Relaxed structures: amorphous Ti50Hf25La25 oxide

A learned potential made each cell by melting and quenching, and DFT then relaxed it at 0 K.

A cell of the glass, with its volume free (Hf9La8O64Ti17), relaxed in r2SCAN+rVV10:
98
Lattice="10.9029 0 0 0 10.9029 0 0 0 10.9029" pbc="T T T"
O 10.762 2.842 0.244
O 4.835 10.315 0.257
O 9.958 7.417 0.571
O 2.411 0.628 0.695
Hf 1.556 4.073 0.696
O 2.429 8.759 0.711
O 0.061 9.833 0.932
Hf 1.138 7.175 1.01
Ti 9.229 9.019 0.961
O 3.614 3.775 1.136
Ti 9.128 5.66 1.242
O 7.381 6.483 1.244
O 7.299 9.475 1.198
O 0.068 5.337 1.335
Ti 4.117 5.506 1.502
Ti 7.293 0.511 1.621
O 8.926 1.23 1.619
O 6.225 2.014 1.75
Ti 3.722 9.806 1.665
O 8.751 3.921 1.791
O 2.444 5.954 1.961
Ti 10.296 2.5 2.269
O 1.311 2.995 2.422
O 4.713 8.74 2.58
O 4.097 0.954 2.656
O 0.637 7.881 2.825
O 9.282 9.243 2.831
O 5.16 5.752 2.947
O 0.134 0.799 2.984
Ti 0.408 9.815 2.97
O 2.208 10.152 3.025
Hf 2.168 1.312 3.143
O 9.077 6.254 3.198
La 6.672 7.742 3.244
O 6.914 0.341 3.494
Ti 5.562 1.623 3.595
O 10.031 3.181 3.887
O 5.813 3.397 3.968
La 7.977 4.342 4.136
Hf 10.208 7.492 4.345
O 0.019 9.506 4.754
Hf 4.731 5.014 4.878
O 2.143 1.487 5.074
O 8.493 8.121 5.149
La 8.647 10.503 5.053
O 6.477 6.09 5.186
O 3.583 6.625 5.23
O 3.031 3.859 5.303
O 4.95 1.3 5.375
O 0.598 6.359 5.355
O 6.384 9.612 5.796
La 0.614 3.809 5.868
O 10.18 1.57 6.108
O 7.471 1.349 6.277
O 8.964 4.109 6.296
Ti 2.195 6.894 6.266
Hf 3.616 2.33 6.529
O 5.231 3.875 6.532
O 2.13 8.696 6.572
La 1.091 10.853 6.635
Hf 5.769 0.149 6.976
Ti 8.786 2.334 7.017
La 7.068 7.639 7.05
O 3.566 0.012 7.069
O 9.865 9.867 7.241
O 1.712 2.293 7.521
O 1.88 5.477 7.474
O 9.173 6.578 7.587
O 3.696 7.261 8.028
Ti 3.435 9.172 7.952
O 5.054 1.94 8.213
Ti 8.852 5.021 8.193
O 7.649 3.247 8.299
Ti 5.823 3.77 8.277
O 6.797 5.535 8.252
O 7.416 10.501 8.261
O 10.47 3.835 8.376
O 5.2 9.567 8.431
O 9.39 1.559 8.709
Ti 9.226 10.633 8.677
O 4.093 4.423 8.821
Ti 2.997 5.79 8.9
Ti 0.602 2.427 9.129
O 2.26 9.54 9.186
O 0.528 0.471 9.361
O 6.91 7.828 9.587
O 2.094 2.986 9.975
Hf 6.534 9.743 10.058
O 8.651 5.213 10.216
O 8.88 9.68 10.176
O 6.121 3.883 10.292
Hf 6.605 6.008 10.311
O 1.822 5.871 10.354
O 6.96 0.797 10.617
La 8.286 2.775 10.576
Ti 1.454 10.387 10.663
La 4.544 1.958 10.814
O 4.687 6.324 10.891

A cell of the glass, with its volume free (Hf8La10O67Ti18), relaxed in r2SCAN+rVV10:
103
Lattice="10.9569 0 0 0 10.9569 0 0 0 10.9569" pbc="T T T"
Ti 6.858 6.024 0.117
O 6.726 1.655 0.738
O 5.643 4.638 0.685
O 4.352 8.585 0.73
O 1.769 2.431 0.769
O 2.107 10.723 0.929
O 10.494 9.527 1.007
La 8.704 3.135 1.074
O 1.55 7.849 1.081
O 0.166 4.265 1.441
La 8.063 9.052 1.463
O 9.971 6.909 1.603
O 4.481 0.11 1.75
Ti 3.25 1.506 1.657
O 4.649 2.748 1.837
O 7.198 6.773 1.779
O 3.808 6.493 1.978
O 10.415 1.828 2.117
Ti 4.316 4.652 2.34
Hf 1.119 9.457 2.393
Ti 0.891 2.797 2.523
O 2.662 4.163 2.61
La 1.194 6.022 2.815
Ti 8.864 6.264 2.827
Hf 4.382 8.447 2.77
O 8.233 0.05 2.881
O 8.48 4.415 2.937
O 6.143 9.216 3.08
O 2.308 1.56 3.162
O 2.882 9.565 3.356
La 6.071 0.747 3.487
O 0.286 10.765 3.638
O 5.151 4.683 3.946
O 8.589 7.828 3.851
O 0.675 8.123 3.867
Ti 9.518 0.13 4.202
O 0.764 3.429 4.315
O 10.195 5.963 4.287
O 4.383 7.618 4.663
O 2.367 5.489 4.966
O 4.342 0.648 5.053
La 9.362 3.813 5.121
La 2.038 0.24 5.194
O 9.536 1.51 5.266
Hf 10.263 7.83 5.343
O 6.99 2.783 5.379
La 6.813 8.099 5.4
O 9.314 9.723 5.372
Ti 6.096 4.463 5.513
O 6.544 10.467 5.605
O 7.547 5.463 5.657
Ti 1.797 3.849 5.905
Ti 3.492 6.585 5.891
Ti 4.992 10.743 6.527
O 2.554 2.302 6.561
O 5.093 5.994 6.604
O 0.526 9.303 6.691
O 0.274 3.856 6.843
O 3.282 10.009 6.781
O 0.001 6.542 6.93
O 8.685 7.783 6.871
O 5.504 3.665 7.146
O 2.532 7.457 7.154
Hf 7.004 2.285 7.448
O 2.68 4.928 7.421
O 5.76 8.832 7.604
O 5.053 1.175 7.724
O 8.765 3.366 7.671
La 9.383 9.902 7.857
Ti 1.28 6.015 8.042
Hf 1.964 9.213 8.115
O 7.619 0.513 8.179
O 10.58 1.11 8.2
Ti 10.509 2.844 8.375
Ti 4.994 5.09 8.368
La 8.847 5.961 8.387
Hf 3.263 2.053 8.547
O 6.631 5.336 8.933
O 2.539 0.2 9.104
O 1.503 2.829 9.184
O 0.135 5.056 9.247
Ti 5.477 8.407 9.274
O 4.313 3.654 9.413
O 6.732 2.522 9.505
O 4.548 6.597 9.519
O 1.475 7.355 9.46
O 3.552 8.839 9.472
O 0.375 9.607 9.455
O 9.524 7.781 9.78
Ti 7.117 0.625 10.024
O 5.814 10.214 10.088
O 10.173 2.838 10.231
O 6.922 7.72 10.202
O 4.094 1.53 10.559
O 8.635 10.886 10.572
La 0.252 0.678 10.656
Ti 1.016 4.021 10.679
Ti 0.005 8.194 10.66
O 8.361 5.184 10.821
Hf 3.82 10.429 10.76
Ti 5.417 2.877 10.906
O 2.326 5.209 10.934
Hf 3.106 7.095 10.883

A cell of the glass, with its volume free (Hf9La8O64Ti17), relaxed in r2SCAN+rVV10:
98
Lattice="10.9183 0 0 0 10.9183 0 0 0 10.9183" pbc="T T T"
O 0.941 0.22 0.035
Hf 1.573 4.02 0.243
O 10.641 2.823 0.34
La 3.559 0.145 0.372
O 7.95 1.642 0.461
Ti 4.444 7.964 0.725
O 6.244 8.244 0.794
O 0.64 8.08 0.864
O 6.111 4.067 0.951
O 8.746 7.136 1.245
Ti 9.998 8.664 1.39
O 5.365 1.255 1.512
O 3.217 4.234 1.529
O 0.408 5.162 1.539
Ti 4.748 5.186 1.466
Ti 6.676 2.405 1.6
O 8.759 4.371 1.708
O 3.405 6.839 1.745
Ti 0.66 0.871 1.786
O 4.251 9.44 1.991
O 8.073 9.824 2.14
O 1.214 2.746 2.268
Hf 1.5 6.771 2.271
O 2.243 0.346 2.43
Ti 10.327 3.466 2.351
Ti 9.157 5.919 2.595
O 10.64 10.155 2.607
O 10.026 1.651 2.758
O 5.639 6.107 2.838
O 10.415 7.415 3.109
O 7.47 1.89 3.19
La 6.498 8.373 3.257
O 1.917 8.413 3.423
Hf 8.741 0.219 3.471
O 5.283 3.707 3.835
O 10.189 4.544 3.806
Hf 3.247 9.946 3.78
La 2.864 3.448 3.874
O 2.033 5.712 3.979
O 7.947 6.096 4.009
Ti 6.236 5.212 4.463
Hf 0.203 8.891 4.463
O 6.981 10.405 4.504
O 4.612 8.818 4.663
O 3.763 0.764 4.785
O 9.459 9.878 4.932
La 5.985 1.683 5.005
O 1.685 10.045 5.262
O 5.515 6.377 5.635
O 0.268 7.372 5.742
O 8.403 1.158 5.754
O 2.191 2.56 5.861
Hf 2.046 6.388 5.896
La 9.601 5.326 6.019
O 6.876 4.272 6.078
O 3.57 4.823 6.114
Ti 7.93 10.202 6.212
O 7.696 8.382 6.398
Hf 2.246 0.633 6.491
O 0.236 1.147 6.571
O 0.973 5 6.747
La 5.111 8.566 6.901
O 9.226 3.314 7.096
Ti 9.568 1.467 7.206
O 6.377 10.694 7.158
O 5.687 2.361 7.307
Ti 5.243 5.226 7.274
O 3.861 10.529 7.302
Hf 2.411 3.735 7.487
O 2.943 7.246 7.523
O 9.184 10.329 7.731
Ti 7.433 3.301 7.885
O 8.614 6.247 7.954
Ti 8.782 8.02 7.985
Ti 5.03 0.798 8.059
O 3.016 1.859 8.204
O 5.39 6.733 8.289
O 3.8 4.794 8.548
O 1.537 10.817 8.496
O 10.51 8.248 8.576
O 7.958 1.707 8.653
O 6.31 4.481 8.654
O 10.362 1.332 9.121
O 1.154 3.452 9.114
Hf 10.711 10.08 9.205
Ti 3.43 6.549 9.256
O 7.639 8.339 9.314
Ti 1.42 1.607 9.441
O 8.521 3.998 9.616
O 5.323 0.299 9.739
O 3.682 8.441 10.105
Ti 9.112 2.454 10.176
O 2.136 5.802 10.246
La 7.282 6.066 10.166
O 2.51 2.188 10.833
O 4.877 6.167 10.788
La 7.26 10.188 10.775
O 9.572 9.762 10.851

A cell of the glass, with its volume free (Hf8La10O67Ti18), relaxed in r2SCAN+rVV10:
103
Lattice="10.8935 0 0 0 10.8935 0 0 0 10.8935" pbc="T T T"
Ti 4.875 1.73 0.084
Ti 7.614 5.167 0.176
O 9.272 6.232 0.41
O 10.575 8.442 0.502
O 6.628 1.886 0.586
O 3.086 2.077 0.622
La 3.571 6.427 0.682
O 10.597 0.239 0.858
O 10.788 3.358 0.92
O 0.889 6.346 1.121
Ti 8.565 7.79 1.192
O 5.14 9.24 1.309
La 2.925 10.535 1.404
O 7.507 4.181 1.683
O 7.158 6.787 1.729
Ti 0.622 4.655 1.931
O 4.709 1.123 2.028
O 2.414 4.288 1.998
O 2.528 8.347 2.024
O 8.408 9.53 2.029
O 8.696 1.542 2.291
Ti 0.631 7.822 2.378
Ti 9.649 10.747 2.434
O 5.071 3.63 2.489
Hf 6.526 1.995 2.611
O 4.716 6.445 2.675
Hf 3.306 2.628 2.845
Hf 6.235 5.248 3.034
O 9.738 7.376 3
O 0.442 9.681 2.964
O 1.89 1.111 3.147
La 6.063 8.743 3.386
O 6.827 0.306 3.65
O 10.866 4.59 3.565
O 1.502 7.015 3.815
O 3.812 10.063 3.897
Ti 2.792 8.459 4.068
La 9.543 2.887 4.171
O 7.15 3.312 4.156
O 9.826 0.361 4.309
O 7.221 6.651 4.304
O 4.75 1.867 4.459
O 2.581 3.328 4.65
Hf 0.984 0.146 4.697
Ti 9.04 7.423 4.733
O 8.168 8.982 4.697
O 5.441 5.022 5.037
O 3.994 7.661 5.091
La 2.926 5.513 5.289
O 1.607 9.162 5.282
Hf 7.701 0.03 5.431
Ti 4.511 0.25 5.43
O 5.817 9.765 5.634
O 2.677 0.702 5.836
O 0.41 1.964 5.846
Hf 5.817 3.073 5.779
O 8.791 5.579 5.847
Ti 6.975 5.818 6.047
O 8.617 1.919 6.139
O 10.089 7.956 6.168
Ti 2.159 2.693 6.42
O 6.148 1.163 6.492
O 4.129 3.339 6.84
O 8.813 10.319 6.928
O 1.503 6.778 6.969
Ti 0.797 8.464 7.028
O 0.606 10.578 7.031
O 1.583 4.259 7.116
O 6.804 7.201 7.117
O 6.662 4.318 7.268
Hf 9.951 1.022 7.409
La 4.69 8.345 7.449
O 4.235 10.842 7.459
O 3.969 5.941 7.647
O 2.477 9.024 7.807
La 9.596 4.542 7.907
Ti 2.395 10.863 7.871
O 2.184 1.818 8.118
La 8.453 8.58 8.307
Ti 5.957 0.73 8.445
Ti 2.172 5.794 8.49
Hf 4.983 4.413 8.649
O 6.338 9.762 8.654
O 7.544 1.304 8.762
O 10.326 2.468 8.751
O 9.432 6.553 8.899
O 0.034 8.526 8.862
O 5.096 2.441 9.23
O 9.717 10.829 9.304
O 0.534 5.108 9.407
O 3.204 4.6 9.68
O 1.965 7.068 9.736
O 1.743 10.697 9.849
O 8.34 4.071 9.883
O 4.74 7.909 9.896
La 1.486 2.909 10.042
Ti 10.837 6.831 10.095
Ti 0.089 10.003 10.234
O 4.866 0.077 10.254
O 5.887 5.266 10.27
Ti 5.802 9.159 10.52
O 7.6 8.484 10.614
La 8.898 1.934 10.746

A cell of the glass, with its volume free (Hf9La8O64Ti17), relaxed in r2SCAN+rVV10:
98
Lattice="10.795 0 0 0 10.795 0 0 0 10.795" pbc="T T T"
O 0.376 3.555 0.063
O 6.064 4.677 0.082
O 4.157 6.398 0.081
O 4.662 1.125 0.231
O 7.386 6.87 0.16
O 8.465 3.847 0.567
O 3.794 3.475 0.825
La 2.418 7.826 0.903
O 4.608 9.104 1.043
O 1.399 10.077 0.964
O 9.163 8.958 1.185
Ti 4.539 5.117 1.35
Ti 7.467 5.365 1.396
O 10.144 1.015 1.45
O 2.002 1.968 1.593
O 9.222 6.296 1.716
La 7.917 0.084 2.007
Hf 4.132 1.822 2.023
La 10.154 3.413 2.24
Ti 0.875 0.368 2.267
O 5.946 5.811 2.319
O 3.026 5.53 2.448
O 0.708 7.463 2.437
O 5.648 0.374 2.537
Ti 4.603 9.65 2.778
Hf 9.579 7.977 2.944
O 5.398 3.119 3.032
O 3.189 0.262 3.081
O 8.059 4.454 3.069
O 3.145 8.49 3.181
O 0.03 9.753 3.24
O 8.199 1.892 3.438
Ti 7.052 3.221 3.837
O 0.642 4.517 3.925
O 8.305 9.511 3.903
Ti 1.453 8.335 3.968
O 5.659 8.731 3.977
O 0.741 1.337 4.121
Ti 2.389 5.1 4.082
O 8.335 6.998 4.306
O 2.867 3.025 4.49
O 2.078 6.78 4.827
O 10.571 7.908 4.874
Hf 2.62 0.829 4.984
Ti 7.206 8.265 4.968
O 1.685 9.753 5.112
O 4.016 5.22 5.209
O 4.725 1.399 5.275
Ti 4.479 3.447 5.441
O 6.457 3.799 5.56
La 10.145 10.408 5.57
La 4.119 7.685 5.695
La 0.287 3.169 5.879
O 6.299 6.835 5.891
Ti 9.603 6.991 6.093
O 9.21 1.855 6.214
O 9.036 5.272 6.374
O 3.589 10.278 6.449
O 8.525 8.411 6.478
O 6.285 9.647 6.491
Ti 5.27 0.358 6.705
O 1.575 1.309 6.69
O 1.667 4.781 6.942
Hf 7.07 5.239 6.997
O 4.021 3.311 7.131
O 6.488 1.555 7.51
O 0.113 7.04 7.457
Ti 8.313 1.58 7.749
O 3.071 7.059 7.66
O 8.707 10.629 7.712
O 0.86 9.599 7.895
Ti 3.123 5.032 7.987
Hf 2.391 0.134 8.118
O 10.497 3.626 8.199
O 5.222 5.218 8.206
O 7.396 6.772 8.295
Hf 7.41 8.992 8.276
Ti 0.287 5.369 8.352
O 4.394 0.586 8.498
O 7.707 3.753 8.464
Ti 1.634 7.973 8.551
O 5.512 8.377 9.022
La 5.272 2.854 9.336
O 2.97 3.724 9.318
O 1.742 5.92 9.263
O 9.013 8.681 9.347
O 2.918 9.218 9.379
O 9.127 1.76 9.492
O 1.617 1.238 9.621
O 9.71 5.573 9.62
Ti 9.181 3.626 9.654
Hf 5.851 6.497 9.685
O 6.844 10.369 9.833
O 0.57 7.966 10.149
Hf 4.907 10.079 10.071
La 10.396 10.484 10.071
Ti 1.954 2.775 10.655
Hf 9.415 7.291 10.675
